Relaxed surfaces of V2O5 (P42/mbc)

Miller indices refer to the conventional cell with roughly a = 9.3 Å, c = 9.1 Å. A slab's termination, or an adsorbate's site, needn't be the most stable one. Unless it was free, the lattice is the bulk crystal's, which may come from another functional.

A (111) slab (80 O and 32 V atoms), relaxed in r2SCAN+U with the first 52 atoms held:
112
Lattice="13.1595 0 0 6.2878 11.5601 0 0 0 26.0797" pbc="T T F"
O 9.011 4.882 9.422
O 15.164 5.588 9.414
O 15.032 8.991 9.439
O 3.522 0.472 9.816
O 0.74 0.496 9.901
V 12.026 0.518 9.912
O 2.147 2.898 9.893
V 3.058 4.535 9.91
O 4.617 5.514 10.24
O 14.337 11.295 10.238
V 2.156 1.281 10.438
V 8.736 1.281 10.438
V 5.3 7.061 10.438
V 11.879 7.061 10.438
O 10.422 1.145 10.639
O 6.986 6.922 10.636
V 8.591 7.824 10.966
O 10.464 7.842 10.983
O 13.246 7.929 10.975
V 14.122 9.586 10.965
O 11.937 5.474 11.06
O 18.401 10.994 11.437
O 5.441 2.76 11.455
O 8.168 9.252 11.462
O 8.053 2.014 11.816
O 2.842 4.459 11.766
O 4.614 7.796 11.814
O 12.562 10.24 11.764
O 2.214 1.26 12.143
O 12.446 3.003 12.118
O 15.174 9.494 12.125
O 8.678 6.78 12.52
V 6.493 2.668 12.615
O 7.369 4.325 12.605
O 10.151 4.413 12.597
V 12.024 4.43 12.614
O 13.629 5.332 12.944
O 10.193 11.109 12.941
V 8.736 5.193 13.142
V 15.315 5.193 13.142
V 11.879 10.973 13.142
V 18.459 10.973 13.142
O 6.278 0.959 13.342
O 15.998 6.74 13.34
O 0.427 0.198 13.679
V 2.301 0.176 13.668
V 4.398 7.719 13.67
O 5.309 9.357 13.687
O 10.805 0.222 13.764
O 5.583 3.263 14.141
O 5.45 6.666 14.166
O 11.604 7.372 14.158
O 4.883 3.492 5.977
O 11.99 6.663 6.032
O 12.219 2.295 6.297
O 8.956 8.062 6.483
O 5.452 7.117 6.636
O 16.727 9.03 6.994
O 14.182 9.971 7.085
O 10.039 3.595 7.302
V 12.811 6.36 7.331
O 14.341 7.248 7.267
O 6.735 9.397 7.329
V 5.206 8.477 7.381
V 5.278 3.196 7.461
O 9.498 10.537 7.529
V 11.786 3.13 7.552
O 12.805 4.61 7.605
V 8.475 9.029 7.621
O 5.15 1.398 7.678
O 6.933 3.943 7.711
V 15.077 8.832 7.692
V 8.608 3.82 8.303
V 10.72 11.486 8.362
O 4.042 3.893 8.475
O 11.859 7.034 8.712
O 17.902 11.037 8.819
O 11.85 10.514 8.877
O 12.036 2.137 8.972
O 8.42 2.211 9.03
O 4.964 8.071 9.099
O 8.659 8.176 9.134
O 11.956 4.078 14.446
O 2.492 4.184 14.481
O 12.196 10.043 14.55
O 8.579 10.117 14.608
O 8.763 1.741 14.699
O 2.712 1.218 14.761
O 8.756 5.22 14.868
O 16.573 8.362 15.105
V 9.893 0.769 15.216
V 12.007 8.434 15.277
V 5.538 3.422 15.888
O 13.682 8.311 15.869
O 15.463 10.858 15.9
V 12.141 3.224 15.959
O 7.811 7.644 15.976
V 8.829 9.124 16.029
O 11.114 1.719 16.051
V 15.336 9.059 16.118
O 13.88 2.853 16.248
V 2.249 3.773 16.198
V 7.804 5.894 16.249
O 6.274 5.007 16.313
O 10.576 8.66 16.278
O 6.435 2.283 16.494
O 3.888 3.222 16.586
O 15.161 5.132 16.944
O 11.663 4.192 17.097
O 8.396 9.959 17.283
O 8.624 5.59 17.548
O 15.73 8.765 17.603
